Relaxed structures from a DFT study of the aqueous cleavage of the Al-N bond of Al(OH)2(H2O)-NHAl(OH)2(H2O) (a cluster model of AlN) by HF2⁻ with NH4⁺; 3 further explicit waters, its parts already together

They can include metastable forms and fragments. Learned potentials proposed many of the starting structures.

The reactants' complex (2 Al, 2 F, 20 H, 2 N and 9 O atoms, singlet), relaxed in B3LYP-D4 in a continuum of water:
35
pbc="F F F"
O 2.113 2.666 -0.86
Al 0.94 1.583 -0.159
O -0.629 2.208 -0.793
O 0.935 1.517 1.603
N 1.12 -0.199 -0.788
Al 0.082 -1.74 -0.189
O 0.24 -3.125 -1.273
O -0.802 -1.82 1.358
O -1.516 -1.039 -1.036
F -2.704 1.012 -0.064
F -0.84 2.296 -3.171
N -1.641 0.566 2.349
O 1.701 -2.402 0.806
O -1.118 -0.249 -3.54
O 2.326 -0.58 2.592
H 3.052 2.495 -0.704
H -1.49 1.77 -0.469
H 1.807 0.208 2.273
H 1.203 2.324 2.067
H 0.949 -0.14 -1.799
H -0.421 -3.198 -1.974
H -0.346 -2.294 2.066
H -2.017 -0.276 -0.608
H -1.414 -0.783 -1.999
H -0.719 2.28 -1.872
H -1.391 -0.434 2.129
H -0.749 1.096 2.314
H -2.24 0.884 1.555
H -2.109 0.666 3.253
H 2.482 -2.641 0.282
H 2.113 -0.442 -0.716
H -1.854 -0.4 -4.152
H -1.032 0.745 -3.462
H 1.961 -0.795 3.463
H 2.008 -1.758 1.519

The products' complex (2 Al, 2 F, 20 H, 2 N and 9 O atoms, singlet), relaxed in B3LYP-D4 in a continuum of water:
35
pbc="F F F"
O 0.646 1.079 -1.527
Al 0.316 -0.641 -1.549
O -1.146 -1.123 -2.384
O 0.518 -1.5 -0.043
N 1.829 -1.302 -2.596
Al -2.76 -0.503 1.632
O 0.507 1.41 2.632
O -1.113 -0.866 2.075
O -2.8 0.747 0.397
F -3.714 -0.032 2.974
F -3.453 -1.967 1.048
N 2.524 -0.105 1.31
O -0.766 2.444 0.467
O -2.788 -3.07 -1.406
O 3.239 1.498 -0.942
H 0.154 1.629 -0.881
H -1.516 -0.54 -3.06
H 3.382 2.441 -0.775
H -0.129 -1.333 0.685
H 1.788 -2.315 -2.749
H 2.279 1.419 -1.205
H 0.059 1.923 1.913
H -3.656 1.099 0.117
H -3.048 -2.722 -0.532
H 1.953 0.489 1.943
H 2.97 0.499 0.589
H 2.725 -1.113 -2.133
H -1.592 1.878 0.434
H 3.233 -0.619 1.841
H -0.569 -0.118 2.391
H 1.865 -0.762 0.82
H -1.062 3.362 0.385
H -2.201 -2.368 -1.779
H 0.442 1.952 3.433
H 1.885 -0.868 -3.524

An intermediate (2 Al, 2 F, 20 H, 2 N and 9 O atoms, singlet), relaxed in B3LYP-D4 in a continuum of water:
35
pbc="F F F"
O 1.817 0.759 -0.036
Al 1.099 -0.072 1.335
O 2.04 -1.448 1.918
O 0.843 1.2 2.534
N -0.599 -0.85 0.881
Al -1.15 -1.253 -0.924
O -0.223 -2.973 -0.757
O 0.011 -0.859 -2.336
O -2.622 -2.168 -1.261
F -1.897 0.38 -1.153
F 2.399 -0.951 -2.089
N -0.075 2.496 -0.978
O 2.328 -2.924 -0.345
O -0.808 3.13 1.699
O -3.114 1.725 0.932
H 2.116 0.189 -0.776
H 2.894 -1.256 2.329
H -2.751 1.234 0.167
H 0.576 0.92 3.42
H -0.681 -1.71 1.435
H -0.424 -3.624 -1.446
H -0.178 -0.024 -2.791
H -3.395 -1.629 -1.471
H -0.756 3.912 2.268
H 0.75 1.887 -0.713
H -0.842 1.864 -1.265
H -1.306 -0.22 1.276
H -0.371 3.002 -0.122
H 0.161 3.15 -1.728
H 2.326 -2.448 0.526
H 0.784 -3.007 -0.597
H 1.076 -0.932 -2.251
H -0.177 2.456 2.082
H 2.501 -2.211 -1.012
H -2.353 2.256 1.254

An intermediate (2 Al, 2 F, 20 H, 2 N and 9 O atoms, singlet), relaxed in B3LYP-D4 in a continuum of water:
35
pbc="F F F"
O 2.848 1.246 -0.468
Al 1.09 1.391 -0.398
O 0.38 2.539 -1.531
O 0.682 1.731 1.3
N 0.257 -0.255 -0.804
Al -0.433 -1.728 0.402
O 0.221 -0.727 2.024
O -2.138 -0.652 0.671
O 1.181 -2.616 0.196
F -1.292 -2.473 -1.022
F -1.077 -2.924 1.565
N 3.409 -1.252 0.7
O -2.951 -0.654 -2.005
O -2.349 2.168 -1.469
O -2.051 1.955 1.309
H 3.266 1.294 -1.339
H 0.617 3.474 -1.461
H -1.068 2.014 1.386
H 1.246 2.322 1.817
H 0.894 -0.761 -1.428
H 0.399 0.254 1.904
H -2.228 2.148 0.358
H 1.202 -3.446 0.691
H -1.375 2.303 -1.58
H 3.293 -0.304 0.265
H 3.553 -1.147 1.709
H -0.537 -0.027 -1.408
H 4.229 -1.717 0.299
H 2.517 -1.837 0.514
H -2.383 -1.448 -1.853
H -3.813 -0.991 -2.293
H -2.65 -0.573 -0.163
H -2.513 1.235 -1.709
H -0.348 -0.825 2.802
H -2.079 0.282 1.017

A reactant or product on its own (2 F, 11 H, 1 N and 3 O atoms, singlet), relaxed in B3LYP-D4 in a continuum of water:
17
pbc="F F F"
F 1.853 0.941 -0.174
O 1.619 -1.731 -0.127
O -0.087 1.164 -2.015
O -1.578 0.397 1.943
F 0.818 1.657 1.753
N -1.129 -1.014 -0.479
H 1.309 1.332 0.859
H 1.898 -2.06 0.74
H 1.807 -0.762 -0.109
H 0.695 1.136 -1.413
H 0.265 0.965 -2.896
H -0.74 0.912 1.92
H -2.283 1.061 1.897
H -1.426 -0.553 0.411
H -0.227 -1.506 -0.313
H -1.847 -1.666 -0.808
H -0.946 -0.273 -1.189
